Relaxed surfaces of Ni2GaO4 (Fd-3m)

Miller indices refer to the conventional cell with roughly a = 8.2 Å. A slab's termination, or an adsorbate's site, needn't be the most stable one. Unless it was free, the lattice is the bulk crystal's, which may come from another functional.

A (100) slab with Cl added as an adsorbate (ClGa4Ni8O16, net moment 11 μB), relaxed in RPBE with the first 14 atoms held:
29
Lattice="5.9147 0 0 0 5.9147 0 0 0 21.3609" pbc="T T F"
O 0.187 2.957 5.745
O 2.778 2.957 5.745
O 2.7 -0.001 5.946
Ni 1.484 1.478 5.86
Ni 1.484 4.436 5.861
O 0.273 5.914 5.934
Ga 4.439 2.959 6.732
O 1.479 1.391 7.831
O 1.479 4.523 7.831
Ni 0 0 7.893
Ni 2.957 0 7.893
O 4.436 1.391 7.955
O 4.436 4.523 7.955
Ga 1.479 2.957 8.939
O 5.807 0.01 9.829
O 3.027 5.896 9.93
Ni 4.449 1.476 9.992
O 5.833 2.963 10.021
Ni 4.415 4.398 10.002
O 3.026 2.931 10.07
Ga 1.462 0.125 10.989
Ni 0.027 2.961 12.044
O 4.657 1.438 12.093
O 1.453 1.673 12.131
Ni 2.984 2.767 12.095
O 4.389 4.151 12.115
O 0.956 4.775 12.318
Ga 5.207 5.683 12.956
Cl 5.007 5.837 15.097
